Relaxed surfaces of HgLi2Br4 (Fd-3m)

Miller indices refer to the conventional cell with roughly a = 11.3 Å. A slab's termination, or an adsorbate's site, needn't be the most stable one. Unless it was free, the lattice is the bulk crystal's, which may come from another functional.

A (311) slab (64 Br, 16 Hg and 32 Li atoms), relaxed in r2SCAN+rVV10:
112
Lattice="13.8148 0 0 4.6049 15.2729 0 0 0 27.7439" pbc="T T F"
Br 11.418 13.19 7.349
Br 8.054 1.734 7.388
Br 1.662 1.643 7.745
Br 9.496 5.565 7.693
Br 10.527 9.156 7.684
Br 3.818 9.217 7.763
Li 8.554 7.777 7.973
Br 2.591 5.438 8.093
Br 4.71 13.213 8.067
Li 11.633 15.217 8.731
Li 11.433 6.927 8.774
Li 5.56 10.997 8.892
Li 6.769 14.477 8.887
Hg 13.352 2.023 9.019
Li 3.522 3.267 8.978
Li 4.446 6.828 8.999
Hg 15.601 10.026 9.03
Hg 10.477 11.513 9.018
Hg 8.234 3.606 9.098
Br 4.632 0.687 9.446
Br 6.757 8.373 9.507
Br 14.759 12.358 9.5
Br 11.283 0.683 9.556
Br 12.768 4.576 9.632
Br 13.812 8.156 9.603
Br 7.896 12.145 9.631
Br 5.768 4.557 9.759
Li 17.123 13.6 10.121
Li 15.074 5.817 10.194
Br 12.697 14.942 11.103
Br 10.548 7.198 11.222
Br 4.527 11.279 11.256
Br 5.673 14.85 11.258
Br 2.455 3.556 11.358
Br 3.453 7.114 11.365
Br 11.51 11.032 11.409
Br 9.332 3.499 11.501
Hg 8.082 7.968 11.804
Hg 5.614 0.415 11.887
Li 12.701 8.665 12.032
Li 13.685 12.51 11.961
Li 10.341 1.104 12.051
Li 11.622 4.783 12.069
Li 6.842 12.508 12.109
Li 4.693 4.837 12.228
Br 15.894 13.948 12.649
Br 13.739 6.267 12.72
Hg 3.471 9.362 12.769
Hg 1.285 1.698 12.853
Br 14.751 10.145 12.928
Br 12.553 2.451 13.057
Br 7.958 10.232 13.138
Br 6.853 6.134 13.238
Br 9.037 13.74 13.173
Br 5.811 2.604 13.29
Li 10.278 11.407 13.81
Li 8.142 3.866 13.934
Br 11.566 9.138 14.506
Br 12.609 12.669 14.454
Br 9.383 1.533 14.571
Br 10.462 5.04 14.606
Br 5.866 12.822 14.687
Br 3.669 5.128 14.816
Hg 17.135 13.575 14.891
Hg 14.949 5.911 14.975
Br 4.681 9.005 15.023
Br 2.526 1.325 15.095
Li 13.727 10.436 15.516
Li 11.578 2.765 15.635
Li 5.719 6.607 15.712
Li 6.798 10.49 15.675
Li 8.078 14.169 15.693
Li 4.735 2.763 15.783
Hg 10.338 7.305 15.94
Hg 12.806 14.858 15.857
Br 9.088 11.774 16.243
Br 6.91 4.241 16.335
Br 14.967 8.159 16.379
Br 15.965 11.716 16.386
Br 12.747 0.423 16.485
Br 13.892 3.994 16.487
Br 7.871 8.075 16.522
Br 5.723 0.331 16.641
Li 1.296 1.673 17.623
Li 3.345 9.456 17.55
Br 12.651 10.716 17.985
Br 10.524 3.128 18.113
Br 4.608 7.117 18.141
Br 5.652 10.697 18.112
Br 3.66 2.914 18.244
Br 11.662 6.9 18.237
Br 7.137 14.59 18.187
Br 13.788 14.586 18.298
Hg 10.185 11.667 18.646
Hg 7.942 3.76 18.726
Hg 2.819 5.247 18.714
Li 13.973 8.444 18.745
Hg 5.068 13.25 18.725
Li 14.897 12.006 18.765
Li 11.651 0.796 18.857
Li 12.859 4.276 18.852
Li 6.787 0.055 19.013
Li 6.987 8.346 18.97
Br 13.71 2.059 19.677
Br 15.829 9.835 19.651
Li 9.865 7.495 19.771
Br 14.602 6.056 19.981
Br 16.758 13.629 19.999
Br 7.893 6.116 20.06
Br 8.924 9.708 20.051
Br 7.002 2.083 20.395
Br 10.366 13.539 20.356

A (111) slab (32 Br, 8 Hg and 16 Li atoms), relaxed in r2SCAN+rVV10 with the first 22 atoms held:
56
Lattice="7.976 0 0 0 13.8148 0 0 0 27.1648" pbc="T T F"
Br 5.982 1.337 12.02
Br 4.149 4.512 12.02
Br 7.815 4.512 12.02
Br 1.994 8.245 12.02
Br 0.161 11.419 12.02
Br 3.827 11.419 12.02
Br 1.994 1.151 12.152
Br 5.982 8.059 12.152
Li 0 2.302 13.582
Li 3.988 2.302 13.582
Li 5.982 5.756 13.582
Li 0 9.21 13.582
Li 3.988 9.21 13.582
Li 1.994 12.664 13.582
Br 5.982 3.454 15.013
Br 1.994 10.361 15.013
Br 0.161 0.093 15.145
Br 3.827 0.093 15.145
Br 1.994 3.268 15.145
Br 4.149 7.001 15.145
Br 7.815 7.001 15.145
Br 5.982 10.175 15.145
Li 3.8 4.708 8.09
Li 7.864 11.597 8.094
Li 3.973 11.576 8.214
Br 7.666 2.406 8.406
Br 5.992 5.646 8.534
Br 1.749 5.839 8.49
Br 3.696 9.211 8.507
Br 5.92 12.914 8.54
Br 4.109 2.344 8.619
Br 0.046 9.251 8.553
Br 1.922 12.68 8.76
Hg 5.838 8.064 9.541
Hg 1.775 1.736 9.612
Li 6.109 3.486 10.206
Li 1.879 10.15 10.269
Hg 2.017 5.741 11.05
Hg 5.979 12.673 11.235
Hg 5.986 12.651 15.912
Hg 1.943 5.767 16.13
Li 2.072 1.181 16.861
Li 5.957 7.818 16.952
Hg 5.562 3.91 17.564
Hg 2.06 10.387 17.64
Br 0.037 2.325 18.423
Br 3.902 2.164 18.558
Br 4.131 9.055 18.584
Br 7.975 9.072 18.618
Br 5.772 12.786 18.614
Br 2.072 12.854 18.61
Br 2.312 5.906 18.677
Br 6.331 5.981 18.729
Li 7.89 0.008 19.002
Li 6.043 10.437 18.968
Li 1.979 3.595 19.094

A (310) slab (48 Br, 12 Hg and 24 Li atoms), relaxed in r2SCAN+rVV10 with the first 34 atoms held:
84
Lattice="11.2798 0 0 0 17.8349 0 0 0 24.9851" pbc="T T F"
Br 8.574 5.495 10.637
Br 8.346 14.412 10.637
Li 0 5.35 10.709
Li 5.64 14.268 10.709
Br 2.706 5.206 10.781
Br 2.934 14.124 10.781
Br 11.166 7.954 11.457
Br 5.754 16.871 11.457
Hg 7.05 3.567 11.601
Li 8.46 8.026 11.601
Hg 9.87 12.484 11.601
Li 8.46 16.943 11.601
Br 5.754 8.098 11.745
Br 11.166 17.015 11.745
Br 2.706 1.928 12.42
Br 2.934 10.845 12.42
Li 0 1.783 12.493
Li 5.64 10.701 12.493
Br 8.574 1.639 12.565
Br 8.346 10.557 12.565
Br 0.114 4.387 13.24
Br 5.526 13.304 13.24
Hg 4.23 0 13.384
Li 2.82 4.459 13.384
Hg 1.41 8.917 13.384
Li 2.82 13.376 13.384
Br 5.526 4.531 13.529
Br 0.114 13.448 13.529
Br 8.346 7.278 14.204
Br 8.574 16.196 14.204
Br 2.934 6.99 14.348
Li 5.64 7.134 14.276
Br 2.706 15.907 14.348
Li 0 16.051 14.276
Br 8.215 3.68 6.658
Br 8.576 12.843 6.901
Br 5.847 6.38 7.709
Li 10.836 13.143 7.87
Br 11.188 15.501 7.854
Li 8.431 5.905 8.053
Br 11.012 6.119 8.144
Br 5.782 15.288 8.209
Li 8.272 15.346 8.176
Hg 9.406 2.486 8.459
Hg 7.658 11.138 8.596
Br 3.009 0.311 8.756
Br 2.722 9.025 8.778
Br 8.715 8.847 8.879
Br 8.358 0.041 9.004
Li 0.286 8.353 8.963
Li 5.617 17.682 9.007
Br 5.654 2.667 9.57
Br 0.115 11.512 9.603
Hg 4.369 7.033 9.676
Hg 1.602 16.227 9.832
Br 5.504 11.669 9.912
Br 0.15 2.649 9.973
Li 3.158 2.655 9.981
Li 2.741 11.274 9.955
Li 8.381 1.21 15.03
Br 5.789 9.835 15.012
Li 8.798 9.83 15.004
Br 11.144 0.815 15.073
Hg 7.241 14.092 15.153
Hg 10.009 5.452 15.309
Br 5.755 0.972 15.383
Br 0.014 9.817 15.415
Li 5.925 4.132 16.022
Br 2.718 12.444 15.982
Li 11.257 12.637 15.978
Br 3.075 3.638 16.106
Br 8.362 3.46 16.207
Br 8.649 12.173 16.229
Hg 2.018 1.347 16.389
Hg 3.766 9.999 16.526
Br 5.372 6.365 16.841
Br 0.142 15.032 16.776
Li 2.633 14.973 16.809
Li 2.792 6.579 16.932
Br 5.548 14.818 17.131
Li 5.196 17.176 17.115
Br 0.207 6.105 17.277
Br 2.936 17.476 18.084
Br 2.575 8.805 18.327

A (331) slab (64 Br, 16 Hg and 32 Li atoms), relaxed in r2SCAN+rVV10 with the first 42 atoms held:
112
Lattice="15.952 0 0 3.988 17.3833 0 0 0 24.491" pbc="T T F"
Br 4.149 16.357 10.331
Br 7.815 16.357 10.331
Br 12.125 16.357 10.331
Br 15.791 16.357 10.331
Li 5.982 5.032 10.952
Li 13.958 5.032 10.952
Li 3.988 13.724 10.952
Li 7.976 13.724 10.952
Li 11.964 13.724 10.952
Li 15.952 13.724 10.952
Br 3.827 11.09 11.572
Br 8.137 11.09 11.572
Br 11.803 11.09 11.572
Br 16.113 11.09 11.572
Br 5.982 2.435 11.729
Br 13.958 2.435 11.729
Br 1.994 2.213 11.782
Br 9.97 2.213 11.782
Hg 5.982 9.607 11.922
Hg 13.958 9.607 11.922
Li 5.982 16.926 12.246
Li 13.958 16.926 12.246
Hg 1.994 6.862 12.569
Hg 9.97 6.862 12.569
Br 5.982 14.255 12.709
Br 13.958 14.255 12.709
Br 9.97 14.033 12.762
Br 17.946 14.033 12.762
Br 4.149 5.378 12.919
Br 7.815 5.378 12.919
Br 12.125 5.378 12.919
Br 15.791 5.378 12.919
Li 3.988 2.745 13.539
Li 7.976 2.745 13.539
Li 11.964 2.745 13.539
Li 15.952 2.745 13.539
Li 9.97 11.436 13.539
Li 17.946 11.436 13.539
Br 0.161 0.111 14.16
Br 3.827 0.111 14.16
Br 8.137 0.111 14.16
Br 11.803 0.111 14.16
Br 5.246 1.255 7.522
Br 1.229 1.489 7.491
Br 3.472 9.598 7.459
Br 11.416 9.662 7.483
Br 9.054 1.451 7.594
Br 7.568 9.741 7.711
Br 15.581 9.784 7.695
Br 12.91 1.564 7.782
Li 5.83 3.57 7.965
Hg 5.27 11.106 8.377
Hg 13.283 11.11 8.365
Li 14.034 16.864 8.698
Li 6.037 16.967 8.737
Li 3.64 7.371 8.811
Li 7.673 7.399 8.795
Li 15.709 7.484 8.804
Br 3.822 4.813 8.852
Br 7.692 4.865 8.877
Br 15.619 4.942 8.874
Li 11.553 7.482 8.859
Br 11.876 4.984 9.004
Br 6.012 13.393 9.048
Br 13.986 13.407 9.057
Hg 10.393 2.911 9.193
Li 9.408 10.825 9.213
Li 17.432 10.813 9.227
Br 10.005 13.208 9.212
Br 18.003 13.185 9.177
Hg 1.613 3.223 9.383
Hg 14.132 0.563 9.745
Hg 6.08 0.541 9.858
Br 13.654 7.628 10.229
Br 17.688 8.045 10.223
Br 9.621 8.061 10.244
Br 5.653 7.58 10.259
Br 6.331 8.408 14.247
Br 10.299 8.888 14.232
Br 14.216 8.423 14.268
Br 2.298 8.841 14.262
Hg 9.872 15.927 14.633
Hg 17.772 15.906 14.746
Hg 14.339 13.246 15.108
Br 5.947 3.26 15.279
Br 13.901 3.283 15.314
Li 6.544 5.643 15.278
Li 14.472 5.656 15.265
Hg 5.559 13.557 15.298
Br 1.966 3.062 15.434
Br 9.94 3.076 15.443
Br 4.076 11.485 15.487
Li 4.399 8.986 15.632
Br 16.285 11.527 15.617
Br 8.26 11.603 15.614
Br 12.13 11.655 15.639
Li 16.195 8.985 15.687
Li 8.279 9.069 15.696
Li 12.312 9.097 15.68
Li 13.903 16.885 15.754
Li 5.906 16.987 15.793
Hg 2.669 5.359 16.126
Hg 10.682 5.362 16.114
Li 10.122 12.898 16.526
Br 18.994 14.905 16.709
Br 8.384 6.727 16.78
Br 16.323 6.684 16.796
Br 6.898 15.018 16.897
Br 4.536 6.806 17.008
Br 12.48 6.871 17.032
Br 14.723 14.979 17
Br 10.706 15.213 16.969

A (310) slab (48 Br, 12 Hg and 24 Li atoms), relaxed in r2SCAN+rVV10 with the first 34 atoms held:
84
Lattice="11.2798 0 0 0 17.8349 0 0 0 24.9851" pbc="T T F"
Br 2.934 0.144 10.637
Br 2.706 9.062 10.637
Li 5.64 0 10.709
Li 0 8.917 10.709
Br 8.574 8.773 10.781
Br 8.346 17.691 10.781
Br 5.526 2.603 11.457
Br 0.114 11.521 11.457
Li 2.82 2.675 11.601
Hg 4.23 7.134 11.601
Li 2.82 11.593 11.601
Hg 1.41 16.051 11.601
Br 0.114 2.747 11.745
Br 5.526 11.665 11.745
Br 8.574 5.495 12.42
Br 8.346 14.412 12.42
Li 0 5.35 12.493
Li 5.64 14.268 12.493
Br 2.706 5.206 12.565
Br 2.934 14.124 12.565
Br 11.166 7.954 13.24
Br 5.754 16.871 13.24
Hg 7.05 3.567 13.384
Li 8.46 8.026 13.384
Hg 9.87 12.484 13.384
Li 8.46 16.943 13.384
Br 5.754 8.098 13.529
Br 11.166 17.015 13.529
Br 2.706 1.928 14.204
Br 2.934 10.845 14.204
Br 8.574 1.639 14.348
Li 0 1.783 14.276
Br 8.346 10.557 14.348
Li 5.64 10.701 14.276
Br 3.165 7.409 6.777
Br 8.097 7.292 7.007
Li 5.832 7.718 7.552
Br 0.262 0.783 7.808
Br 5.376 10.207 7.873
Br 5.3 0.892 8.116
Li 2.684 9.586 8.117
Br 0.166 9.897 8.17
Li 2.774 1.085 8.258
Hg 2.01 5.987 8.516
Br 2.401 12.263 8.631
Br 8.363 3.667 8.813
Br 8.486 12.797 8.755
Li 5.859 3.148 8.969
Br 2.979 3.609 8.969
Li 8.48 6.298 9.141
Li 10.897 12.205 9.066
Hg 4.169 13.768 9.334
Hg 10.011 1.778 9.614
Br 5.686 6.189 9.638
Br 0.075 15.03 9.561
Hg 7.217 10.679 9.683
Br 5.953 15.349 9.806
Br 11.175 6.292 9.925
Li 8.922 15.176 10.067
Li 3.282 4.442 14.919
Br 5.535 13.326 15.06
Br 0.313 4.27 15.18
Hg 1.577 8.939 15.302
Br 0.046 13.429 15.347
Hg 4.371 0.005 15.371
Br 5.715 4.588 15.424
Hg 9.809 5.85 15.651
Li 2.84 13.32 15.844
Li 5.258 7.414 15.919
Br 8.619 16.009 16.016
Li 0.219 16.471 16.016
Br 2.846 6.822 16.231
Br 2.723 15.951 16.172
Br 8.041 7.355 16.354
Hg 7.65 13.631 16.469
Li 8.414 0.698 16.727
Br 5.806 9.721 16.815
Br 10.94 0.891 16.869
Li 8.324 10.032 16.868
Br 11.016 9.412 17.112
Br 5.902 1 17.177
Li 0.192 11.9 17.434
Br 2.458 12.327 17.978
Br 8.805 12.209 18.209

A (111) slab (32 Br, 8 Hg and 16 Li atoms), relaxed in r2SCAN+rVV10 with the first 22 atoms held:
56
Lattice="7.976 0 0 0 13.8148 0 0 0 27.1648" pbc="T T F"
Br 5.982 3.454 11.757
Br 1.994 10.361 11.757
Br 0.161 0.093 11.888
Br 3.827 0.093 11.888
Br 1.994 3.268 11.888
Br 4.149 7.001 11.888
Br 7.815 7.001 11.888
Br 5.982 10.175 11.888
Hg 1.994 5.756 12.768
Hg 5.982 12.664 12.768
Li 1.994 1.151 13.582
Li 5.982 8.059 13.582
Hg 5.982 3.454 14.396
Hg 1.994 10.361 14.396
Br 0.161 2.209 15.276
Br 3.827 2.209 15.276
Br 5.982 5.942 15.276
Br 4.149 9.117 15.276
Br 7.815 9.117 15.276
Br 1.994 12.85 15.276
Br 1.994 5.756 15.408
Br 5.982 12.664 15.408
Li 5.982 3.083 7.525
Br 1.994 8.282 8.626
Br 0.382 11.47 8.602
Br 3.606 11.47 8.602
Br 4.197 4.456 8.708
Br 7.767 4.456 8.708
Br 5.982 1.06 8.789
Br 1.994 1.233 8.834
Hg 1.994 5.795 8.825
Hg 5.982 11.942 8.817
Br 5.982 8.144 8.867
Li 0.061 2.124 10.234
Li 3.927 2.124 10.234
Li 4.024 9.108 10.248
Li 7.94 9.108 10.248
Li 1.994 12.94 10.236
Li 5.982 5.949 10.256
Li 0.036 0.102 16.917
Li 3.952 0.102 16.917
Li 1.994 3.261 16.909
Li 4.049 7.086 16.931
Li 7.915 7.086 16.931
Li 5.982 10.085 16.929
Br 1.994 1.066 18.297
Hg 5.982 3.415 18.34
Br 5.982 7.977 18.331
Hg 1.994 11.083 18.348
Br 1.994 8.15 18.375
Br 5.982 0.928 18.539
Br 0.209 4.754 18.457
Br 3.779 4.754 18.457
Br 4.37 11.555 18.563
Br 7.594 11.555 18.563
Li 1.994 6.127 19.639

A (311) slab (96 Br, 24 Hg and 48 Li atoms), relaxed in r2SCAN+rVV10 with the first 54 atoms held:
168
Lattice="13.8148 0 0 4.6049 15.2729 0 0 0 34.5459" pbc="T T F"
Br 9.303 1.529 14.619
Br 10.361 5.038 14.619
Br 11.605 9.165 14.619
Br 12.664 12.675 14.619
Br 3.64 5.151 14.688
Br 5.942 12.787 14.688
Br 2.396 1.36 14.894
Br 4.698 8.997 14.894
Hg 14.966 5.901 15.147
Hg 17.269 13.537 15.147
Li 4.605 2.777 15.572
Li 11.512 2.777 15.572
Li 5.756 6.595 15.572
Li 6.907 10.413 15.572
Li 13.815 10.413 15.572
Li 8.059 14.232 15.572
Hg 10.361 7.289 15.998
Hg 12.664 14.926 15.998
Br 6.814 4.193 16.251
Br 9.117 11.83 16.251
Br 5.57 0.403 16.457
Br 12.664 0.516 16.526
Br 13.722 4.025 16.526
Br 7.872 8.04 16.457
Br 14.966 8.152 16.526
Br 16.024 11.661 16.526
Li 1.151 1.736 17.273
Li 3.454 9.372 17.273
Br 3.454 2.956 18.02
Br 4.698 7.083 18.02
Br 5.756 10.592 18.02
Br 7.001 14.719 18.02
Br 10.547 3.068 18.089
Br 12.85 10.704 18.089
Br 11.605 6.914 18.295
Br 13.908 14.551 18.295
Hg 8.059 3.818 18.548
Hg 10.361 11.455 18.548
Li 4.605 0.694 18.973
Li 11.512 0.694 18.973
Li 12.664 4.512 18.973
Li 6.907 8.331 18.973
Li 13.815 8.331 18.973
Li 14.966 12.149 18.973
Hg 3.454 5.207 19.399
Hg 5.756 12.843 19.399
Br 13.722 2.111 19.652
Br 16.024 9.747 19.652
Br 6.814 1.942 19.927
Br 14.78 5.957 19.858
Br 8.059 6.069 19.927
Br 9.117 9.579 19.927
Br 17.082 13.593 19.858
Br 10.361 13.706 19.927
Br 8.122 1.726 7.399
Br 11.519 13.15 7.402
Br 1.632 1.64 7.72
Br 9.501 5.591 7.726
Br 3.806 9.227 7.714
Br 10.56 9.172 7.749
Br 2.539 5.461 8.004
Li 8.57 7.814 7.954
Br 4.721 13.19 8.042
Li 11.711 15.205 8.74
Li 11.436 6.948 8.825
Li 6.774 14.459 8.837
Li 3.492 3.287 8.858
Li 4.416 6.837 8.887
Li 5.583 10.984 8.859
Hg 13.336 2.039 9.024
Hg 15.621 10.016 9.048
Hg 8.231 3.614 9.102
Hg 10.55 11.531 9.11
Br 4.671 0.672 9.373
Br 6.754 8.384 9.476
Br 11.322 0.643 9.632
Br 5.736 4.569 9.644
Br 7.934 12.14 9.607
Br 14.828 12.342 9.625
Br 12.755 4.582 9.666
Br 13.819 8.175 9.674
Li 15.055 5.827 10.141
Li 17.191 13.581 10.163
Br 12.73 14.914 11.148
Br 2.438 3.581 11.234
Br 4.587 11.272 11.235
Br 5.711 14.808 11.212
Br 3.438 7.118 11.261
Br 10.573 7.214 11.276
Br 9.316 3.476 11.501
Br 11.577 11.047 11.49
Hg 5.611 0.395 11.82
Hg 8.084 7.973 11.763
Li 10.318 1.028 12.13
Li 11.597 4.827 12.126
Li 4.675 4.856 12.114
Li 12.727 8.637 12.146
Li 6.904 12.48 12.084
Li 13.775 12.549 12.12
Hg 1.15 1.765 12.638
Hg 3.431 9.356 12.648
Br 13.758 6.253 12.836
Br 16.001 13.926 12.84
Br 12.466 2.471 13.046
Br 14.76 10.144 13.026
Br 6.825 6.119 13.139
Br 8.035 10.232 13.112
Br 9.08 13.718 13.135
Br 5.769 2.626 13.162
Li 8.092 3.834 13.888
Li 10.365 11.43 13.875
Li 10.328 7.273 20.658
Li 12.66 14.951 20.671
Br 10.385 0.876 21.434
Br 11.595 4.988 21.407
Br 12.651 8.481 21.384
Br 13.945 12.662 21.411
Br 3.66 0.964 21.519
Br 5.954 8.636 21.5
Br 4.662 4.855 21.71
Br 7.024 12.455 21.706
Hg 1.174 1.752 21.898
Hg 3.455 9.343 21.908
Li 5.693 2.471 22.4
Li 6.823 6.28 22.42
Li 13.745 6.252 22.432
Li 8.102 10.08 22.416
Li 9.249 13.831 22.426
Li 16.12 13.9 22.462
Hg 12.809 10.713 22.726
Hg 10.336 3.135 22.783
Br 9.104 7.632 23.045
Br 6.843 0.061 23.056
Br 7.846 3.893 23.27
Br 14.982 3.99 23.285
Br 15.982 7.526 23.312
Br 3.499 11.572 23.334
Br 4.622 15.108 23.311
Br 10.295 11.467 23.398
Li 3.365 5.281 24.405
Li 5.834 12.799 24.383
Br 4.601 2.933 24.872
Br 5.665 6.525 24.88
Br 12.684 6.538 24.902
Br 7.098 10.465 24.914
Br 8.197 14.039 24.921
Br 15.091 14.24 24.939
Br 11.666 2.724 25.07
Br 13.749 10.435 25.173
Hg 10.188 7.494 25.443
Hg 12.475 14.85 25.436
Hg 2.799 1.092 25.498
Hg 5.084 9.069 25.522
Li 12.837 0.123 25.687
Li 6.984 4.16 25.721
Li 14.003 4.271 25.659
Li 14.928 7.821 25.688
Li 16.251 11.922 25.709
Li 11.313 11.175 25.806
Br 2.066 5.646 26.542
Br 4.489 13.19 26.504
Li 9.85 3.294 26.592
Br 0.799 1.88 26.832
Br 7.86 1.935 26.797
Br 8.919 5.517 26.82
Br 2.973 9.468 26.826
Br 10.298 9.381 27.147
Br 11.506 13.23 27.144
